Relaxed surfaces of NbTa2Au2 (I4/mmm)

Miller indices refer to the conventional cell with roughly a = 3.3 Å, c = 16.0 Å. A slab's termination, or an adsorbate's site, needn't be the most stable one. Unless it was free, the lattice is the bulk crystal's, which may come from another functional.

A (001) slab (4 Au, 2 Nb and 4 Ta atoms), relaxed in r2SCAN:
10
Lattice="3.3903 0 0 0 3.3903 0 0 0 28.6428" pbc="T T F"
Au 0 0 7.471
Ta 1.695 1.695 8.999
Nb 0 0 10.496
Ta 1.695 1.695 12.036
Au 0 0 13.548
Au 1.695 1.695 15.094
Ta 0 0 16.607
Nb 1.695 1.695 18.147
Ta 0 0 19.644
Au 1.695 1.695 21.172

A (001) slab with H added as an adsorbate (16 Au, 1 H, 8 Nb and 16 Ta atoms), relaxed in r2SCAN with the first 20 atoms held:
41
Lattice="6.7806 0 0 0 6.7806 0 0 0 28.6428" pbc="T T F"
Au 0 0 6.221
Au 3.39 0 6.221
Au 0 3.39 6.221
Au 3.39 3.39 6.221
Ta 1.695 1.695 7.749
Ta 5.085 1.695 7.749
Ta 1.695 5.085 7.749
Ta 5.085 5.085 7.749
Nb 0 0 9.246
Nb 3.39 0 9.246
Nb 0 3.39 9.246
Nb 3.39 3.39 9.246
Ta 1.695 1.695 10.786
Ta 5.085 1.695 10.786
Ta 1.695 5.085 10.786
Ta 5.085 5.085 10.786
Au 0 0 12.298
Au 3.39 0 12.298
Au 0 3.39 12.298
Au 3.39 3.39 12.298
Au 1.696 5.085 13.843
Au 5.084 5.085 13.843
Au 1.683 1.695 13.853
Au 5.097 1.695 13.853
Ta 0 3.405 15.38
Ta 3.39 3.394 15.353
Ta 0 6.766 15.38
Ta 3.39 6.777 15.353
Nb 1.707 1.695 16.896
Nb 5.074 1.695 16.896
Nb 1.681 5.085 16.897
Nb 5.1 5.085 16.897
Ta 0 0.136 18.432
Ta 0 3.254 18.432
Ta 3.39 3.479 18.366
Ta 3.39 6.692 18.366
Au 1.551 5.085 19.918
Au 5.23 5.085 19.918
Au 1.951 1.695 19.959
Au 4.83 1.695 19.959
H 0 1.695 20.088

A (001) slab with H added as an adsorbate (16 Au, 1 H, 8 Nb and 16 Ta atoms), relaxed in r2SCAN with the first 20 atoms held:
41
Lattice="6.7806 0 0 0 6.7806 0 0 0 28.6428" pbc="T T F"
Au 0 0 6.221
Au 3.39 0 6.221
Au 0 3.39 6.221
Au 3.39 3.39 6.221
Ta 1.695 1.695 7.749
Ta 5.085 1.695 7.749
Ta 1.695 5.085 7.749
Ta 5.085 5.085 7.749
Nb 0 0 9.246
Nb 3.39 0 9.246
Nb 0 3.39 9.246
Nb 3.39 3.39 9.246
Ta 1.695 1.695 10.786
Ta 5.085 1.695 10.786
Ta 1.695 5.085 10.786
Ta 5.085 5.085 10.786
Au 0 0 12.298
Au 3.39 0 12.298
Au 0 3.39 12.298
Au 3.39 3.39 12.298
Au 1.694 1.694 13.849
Au 5.087 1.692 13.846
Au 1.693 5.087 13.849
Au 5.087 5.089 13.846
Ta 3.39 3.39 15.349
Ta 0.006 0 15.363
Ta 3.394 -0.001 15.365
Ta 6.776 3.39 15.366
Nb 1.69 1.69 16.906
Nb 5.089 1.692 16.894
Nb 1.689 5.093 16.905
Nb 5.09 5.09 16.893
Ta 3.433 0.001 18.377
Ta 3.375 3.391 18.396
Ta 6.773 3.393 18.381
Ta 6.742 0.001 18.469
Au 1.707 1.739 19.912
Au 1.711 5.044 19.913
Au 5.012 1.75 19.951
Au 5.01 5.032 19.952
H 0.933 0.002 20.386

A (001) slab with H added as an adsorbate (16 Au, 1 H, 8 Nb and 16 Ta atoms), relaxed in r2SCAN with the first 20 atoms held:
41
Lattice="6.7806 0 0 0 6.7806 0 0 0 28.6428" pbc="T T F"
Au 0 0 6.221
Au 3.39 0 6.221
Au 0 3.39 6.221
Au 3.39 3.39 6.221
Ta 1.695 1.695 7.749
Ta 5.085 1.695 7.749
Ta 1.695 5.085 7.749
Ta 5.085 5.085 7.749
Nb 0 0 9.246
Nb 3.39 0 9.246
Nb 0 3.39 9.246
Nb 3.39 3.39 9.246
Ta 1.695 1.695 10.786
Ta 5.085 1.695 10.786
Ta 1.695 5.085 10.786
Ta 5.085 5.085 10.786
Au 0 0 12.298
Au 3.39 0 12.298
Au 0 3.39 12.298
Au 3.39 3.39 12.298
Au 1.696 1.696 13.846
Au 5.084 1.696 13.846
Au 1.696 5.084 13.846
Au 5.084 5.084 13.846
Ta 0 0 15.345
Ta 3.39 0 15.367
Ta 0 3.39 15.367
Ta 3.39 3.39 15.356
Nb 1.688 1.688 16.902
Nb 5.093 1.688 16.902
Nb 1.688 5.093 16.902
Nb 5.093 5.093 16.902
Ta 3.39 0 18.376
Ta 0 3.39 18.376
Ta 3.39 3.39 18.414
Ta 0 0 18.477
Au 1.753 1.753 19.934
Au 5.028 1.753 19.934
Au 1.753 5.028 19.934
Au 5.028 5.028 19.934
H 0 0 20.419

A (001) slab with Cl added as an adsorbate (16 Au, 1 Cl, 8 Nb and 16 Ta atoms), relaxed in r2SCAN with the first 20 atoms held:
41
Lattice="6.7806 0 0 0 6.7806 0 0 0 28.6428" pbc="T T F"
Au 0 0 6.221
Au 3.39 0 6.221
Au 0 3.39 6.221
Au 3.39 3.39 6.221
Ta 1.695 1.695 7.749
Ta 5.085 1.695 7.749
Ta 1.695 5.085 7.749
Ta 5.085 5.085 7.749
Nb 0 0 9.246
Nb 3.39 0 9.246
Nb 0 3.39 9.246
Nb 3.39 3.39 9.246
Ta 1.695 1.695 10.786
Ta 5.085 1.695 10.786
Ta 1.695 5.085 10.786
Ta 5.085 5.085 10.786
Au 0 0 12.298
Au 3.39 0 12.298
Au 0 3.39 12.298
Au 3.39 3.39 12.298
Au 1.693 1.693 13.849
Au 5.088 1.693 13.849
Au 1.693 5.088 13.849
Au 5.088 5.088 13.849
Ta 3.39 3.39 15.33
Ta 0 0 15.362
Ta 3.39 0 15.373
Ta 0 3.39 15.373
Nb 1.679 1.679 16.906
Nb 5.102 1.679 16.906
Nb 1.679 5.102 16.906
Nb 5.102 5.102 16.906
Ta 3.39 0 18.358
Ta 0 3.39 18.358
Ta 3.39 3.39 18.35
Ta 0 0 18.497
Au 1.846 1.846 19.938
Au 4.935 1.846 19.938
Au 1.846 4.935 19.938
Au 4.935 4.935 19.938
Cl 0 0 21.125
